Relaxed structures: Pa-3 MgSe2(100) on P63mc CdSe(10-10)

3 cells of MgSe2(100) on 4 of CdSe(10-10), with [011] along [1-210]; the film is strained by +3.2% and −5.0% in the plane and +0.7% along its normal. The learned potential PET-MAD placed the film on the substrate, for up to three pairs of terminations. DFT then relaxed up to 6 Å on each side of the interface, with the rest of the substrate held and the rest of the film rigid, and the same atoms of each slab alone.

The interface (48 Cd, 36 Mg and 120 Se atoms), relaxed in r2SCAN+rVV10:
204
Lattice="-8.6569 0 0 -4.3285 -14.0974 0 0 0 53.76" pbc="T T F"
Se -10.822 -9.943 6.82
Se -6.494 -9.943 6.82
Se -6.494 -2.895 6.82
Se -2.165 -2.895 6.82
Cd -10.818 -7.562 7.657
Cd -6.49 -7.562 7.657
Cd -6.49 -0.513 7.657
Cd -2.161 -0.513 7.657
Cd -8.657 -10.574 8.169
Cd -4.328 -10.574 8.169
Cd -8.657 -3.525 8.169
Cd -4.328 -3.525 8.169
Se -8.656 -13.293 8.288
Se -4.327 -13.293 8.288
Se -8.656 -6.244 8.288
Se -4.327 -6.244 8.288
Se -8.658 -9.744 10.722
Se -4.329 -9.744 10.722
Se -8.658 -2.695 10.722
Se -4.329 -2.695 10.722
Cd -8.656 -7.094 10.808
Cd -4.328 -7.094 10.808
Cd -8.656 -0.046 10.808
Cd -4.328 -0.046 10.808
Se -10.821 -13.227 12
Se -6.493 -13.227 12
Cd -10.821 -10.575 12
Cd -6.493 -10.575 12
Se -6.493 -6.179 12
Se -2.164 -6.179 12
Cd -6.493 -3.526 12
Cd -2.164 -3.526 12
Se -10.821 -9.703 14.499
Se -6.493 -9.703 14.499
Cd -6.493 -7.05 14.499
Cd -2.164 -7.05 14.499
Se -6.493 -2.654 14.499
Se -2.164 -2.654 14.499
Cd -6.493 -0.002 14.499
Cd -2.164 -0.002 14.499
Se -8.657 -13.227 15.749
Se -4.329 -13.227 15.749
Cd -8.657 -10.575 15.749
Cd -4.329 -10.575 15.749
Se -8.657 -6.179 15.749
Se -4.329 -6.179 15.749
Cd -8.657 -3.526 15.749
Cd -4.329 -3.526 15.749
Se -8.657 -9.703 18.248
Se -4.329 -9.703 18.248
Cd -8.657 -7.05 18.248
Cd -4.329 -7.05 18.248
Se -8.657 -2.654 18.248
Se -4.329 -2.654 18.248
Cd -4.329 -0.002 18.248
Cd 0 -0.002 18.248
Se -10.821 -13.227 19.497
Se -6.493 -13.227 19.497
Cd -10.821 -10.575 19.497
Cd -6.493 -10.575 19.497
Se -6.493 -6.179 19.497
Se -2.164 -6.179 19.497
Cd -6.493 -3.526 19.497
Cd -2.164 -3.526 19.497
Se -10.821 -9.703 21.996
Se -6.493 -9.703 21.996
Cd -6.493 -7.05 21.996
Cd -2.164 -7.05 21.996
Se -6.493 -2.654 21.996
Se -2.164 -2.654 21.996
Cd -6.493 -0.002 21.996
Cd -2.164 -0.002 21.996
Cd -4.336 -3.75 23.034
Se -8.662 -13.11 23.126
Cd -8.665 -3.681 23.116
Se -4.345 -13.13 23.201
Cd -8.662 -10.452 23.286
Cd -4.317 -10.45 23.336
Se -8.678 -6.298 23.32
Se -4.335 -6.346 23.36
Se -3.969 -2.66 25.384
Se -8.399 -2.62 25.503
Cd -4.369 -0.086 25.495
Cd -0.177 -0.031 25.633
Se -8.656 -9.698 25.838
Se -4.18 -9.692 25.925
Cd -8.835 -6.948 25.959
Cd -4.437 -6.895 26.064
Cd -6.407 -10.932 26.511
Cd -6.128 -3.332 26.629
Cd -1.845 -3.443 26.749
Cd -10.689 -11.149 26.829
Se -10.87 -13.772 26.889
Se -6.673 -13.453 26.998
Se -6.685 -5.857 26.975
Se -2.254 -5.97 27.24
Se -4.404 -3.316 29.025
Se -4.309 -12.356 29.137
Se -8.684 -8.123 29.186
Se -5.098 -7.157 29.268
Se -1.262 -2.445 29.302
Se -9.792 -11.624 29.485
Mg -10.945 -14.049 29.68
Mg -6.473 -13.959 29.767
Mg -6.385 -4.919 29.885
Mg -2.221 -4.929 29.85
Mg -6.51 -9.191 30.177
Se -7.702 -2.377 30.178
Mg -10.691 -9.329 30.381
Se -4.438 -1.35 30.409
Se -7.624 -11.607 30.467
Se -8.607 -6.16 30.531
Se -4.335 -10.624 30.751
Se -3.312 -7.107 30.829
Se -10.751 -13.167 32.329
Se -2.125 -3.756 32.334
Se -5.488 -14.056 32.36
Se -5.494 -4.666 32.45
Se -6.467 -8.37 32.612
Se -9.717 -9.359 32.751
Mg -8.624 -2.306 33.049
Mg -4.306 -2.318 33.058
Mg -8.588 -11.777 33.157
Mg -4.246 -11.751 33.153
Mg -8.635 -6.931 33.184
Mg -4.283 -6.993 33.267
Se -7.438 -4.616 33.803
Se -6.471 -0.927 33.826
Se -3.076 -0.016 33.764
Se -6.435 -10.347 33.928
Se -3.117 -9.396 33.914
Se -2.133 -5.563 33.893
Se -4.29 -12.66 35.686
Se -9.597 -11.703 35.731
Se -8.618 -7.961 35.686
Se -5.268 -7.003 35.731
Se -4.29 -3.262 35.686
Se -0.94 -2.304 35.731
Mg -10.783 -14.055 36.407
Mg -6.455 -14.054 36.404
Mg -10.784 -9.355 36.404
Mg -6.455 -9.356 36.407
Mg -6.455 -4.656 36.404
Mg -2.126 -4.657 36.407
Se -7.647 -11.704 37.077
Se -4.288 -10.756 37.118
Se -3.318 -7.005 37.077
Se -8.617 -6.057 37.118
Se -7.647 -2.306 37.077
Se -4.288 -1.358 37.118
Se -10.783 -13.099 38.931
Se -6.455 -8.4 38.931
Se -2.126 -3.701 38.931
Se -5.477 -14.053 38.974
Se -9.806 -9.354 38.974
Se -5.478 -4.654 38.974
Mg -8.616 -11.706 39.648
Mg -4.293 -11.702 39.644
Mg -8.621 -7.003 39.644
Mg -4.288 -7.006 39.648
Mg -8.616 -2.307 39.648
Mg -4.293 -2.304 39.644
Se -7.429 -14.055 40.318
Se -3.1 -9.356 40.318
Se -7.429 -4.656 40.318
Se -6.453 -10.306 40.363
Se -2.125 -5.607 40.363
Se -6.453 -0.907 40.363
Se -4.29 -12.66 42.17
Se -9.597 -11.703 42.215
Se -8.618 -7.961 42.17
Se -5.268 -7.003 42.215
Se -4.29 -3.262 42.17
Se -0.94 -2.304 42.215
Mg -6.422 -14.068 42.916
Mg -10.786 -14.014 42.939
Mg -10.751 -9.369 42.916
Mg -6.457 -9.315 42.939
Mg -6.422 -4.67 42.916
Mg -2.129 -4.615 42.939
Se -7.603 -11.697 43.478
Se -3.274 -6.998 43.478
Se -7.603 -2.299 43.478
Se -4.28 -10.736 43.574
Se -8.608 -6.037 43.574
Se -4.28 -1.338 43.574
Se -5.526 -14.086 45.526
Se -9.854 -9.387 45.526
Se -5.526 -4.688 45.526
Se -10.851 -13.152 45.571
Se -6.522 -8.453 45.571
Se -2.194 -3.754 45.571
Mg -8.537 -11.801 45.921
Mg -4.209 -7.102 45.921
Mg -8.537 -2.403 45.921
Mg -4.406 -11.653 46.007
Mg -8.735 -6.954 46.007
Mg -4.406 -2.255 46.007
Se -3.186 -9.423 46.827
Se -7.514 -4.723 46.827
Se -3.186 -0.024 46.827
Se -6.549 -10.403 46.978
Se -2.22 -5.704 46.978
Se -6.549 -1.004 46.978

The strained slab of Pa-3 MgSe2(100) alone (36 Mg and 72 Se atoms), relaxed in r2SCAN+rVV10:
108
Lattice="-8.6569 0 0 -4.3285 -14.0974 0 0 0 32" pbc="T T F"
Se -4.4 -12.761 7.038
Se -8.728 -8.062 7.038
Se -4.4 -3.362 7.039
Se -9.684 -11.812 7.181
Se -5.356 -7.113 7.181
Se -1.028 -2.414 7.181
Mg -10.923 -14.028 8.015
Mg -6.595 -9.329 8.015
Mg -2.267 -4.63 8.015
Mg -10.702 -9.492 8.091
Mg -6.374 -4.793 8.091
Mg -2.045 -0.094 8.091
Se -7.698 -11.761 8.487
Se -4.361 -10.824 8.455
Se -3.369 -7.062 8.487
Se -8.69 -6.125 8.455
Se -7.698 -2.363 8.487
Se -4.361 -1.426 8.455
Se -10.786 -13.113 10.45
Se -6.458 -8.414 10.45
Se -2.129 -3.715 10.45
Se -5.455 -14.074 10.541
Se -9.783 -9.375 10.541
Se -5.455 -4.676 10.541
Mg -8.59 -11.741 11.108
Mg -4.304 -11.687 11.081
Mg -8.633 -6.988 11.081
Mg -4.261 -7.042 11.108
Mg -8.59 -2.342 11.108
Mg -4.304 -2.289 11.081
Se -7.447 -14.084 11.816
Se -3.118 -9.385 11.816
Se -7.447 -4.686 11.816
Se -6.457 -10.324 11.867
Se -2.129 -5.625 11.867
Se -6.457 -0.926 11.867
Se -4.292 -12.664 13.649
Se -8.621 -7.965 13.649
Se -4.292 -3.266 13.649
Se -9.599 -11.707 13.695
Se -5.271 -7.008 13.695
Se -0.943 -2.308 13.695
Mg -10.786 -14.059 14.371
Mg -6.458 -14.058 14.367
Mg -10.786 -9.359 14.367
Mg -6.457 -9.36 14.371
Mg -6.458 -4.66 14.367
Mg -2.129 -4.661 14.371
Se -7.65 -11.708 15.041
Se -3.321 -7.009 15.041
Se -7.65 -2.31 15.041
Se -4.291 -10.76 15.081
Se -8.619 -6.061 15.081
Se -4.291 -1.362 15.081
Se -5.48 -14.057 16.937
Se -10.786 -13.104 16.894
Se -9.809 -9.358 16.937
Se -6.457 -8.404 16.894
Se -5.48 -4.659 16.937
Se -2.129 -3.705 16.894
Mg -8.619 -11.71 17.612
Mg -4.296 -11.706 17.608
Mg -8.624 -7.007 17.608
Mg -4.291 -7.01 17.612
Mg -8.619 -2.311 17.612
Mg -4.296 -2.308 17.608
Se -7.432 -14.059 18.282
Se -6.456 -10.31 18.327
Se -3.103 -9.36 18.282
Se -2.128 -5.611 18.327
Se -7.432 -4.66 18.282
Se -6.456 -0.912 18.327
Se -4.292 -12.664 20.133
Se -8.621 -7.965 20.133
Se -4.292 -3.266 20.133
Se -9.599 -11.707 20.179
Se -5.271 -7.008 20.179
Se -0.943 -2.308 20.179
Mg -6.425 -14.072 20.879
Mg -10.789 -14.018 20.902
Mg -10.754 -9.373 20.879
Mg -6.46 -9.319 20.902
Mg -6.425 -4.674 20.879
Mg -2.132 -4.62 20.902
Se -7.606 -11.701 21.441
Se -3.277 -7.002 21.441
Se -7.606 -2.303 21.441
Se -4.283 -10.74 21.538
Se -8.611 -6.041 21.538
Se -4.283 -1.342 21.538
Se -5.528 -14.09 23.49
Se -10.854 -13.157 23.534
Se -9.857 -9.391 23.49
Se -6.525 -8.457 23.534
Se -5.528 -4.692 23.49
Se -2.197 -3.758 23.534
Mg -8.54 -11.806 23.885
Mg -4.212 -7.106 23.885
Mg -8.54 -2.407 23.885
Mg -4.409 -11.657 23.971
Mg -8.738 -6.958 23.971
Mg -4.409 -2.259 23.971
Se -3.188 -9.427 24.79
Se -7.517 -4.727 24.79
Se -3.188 -0.028 24.79
Se -6.551 -10.407 24.941
Se -2.223 -5.708 24.941
Se -6.551 -1.008 24.941
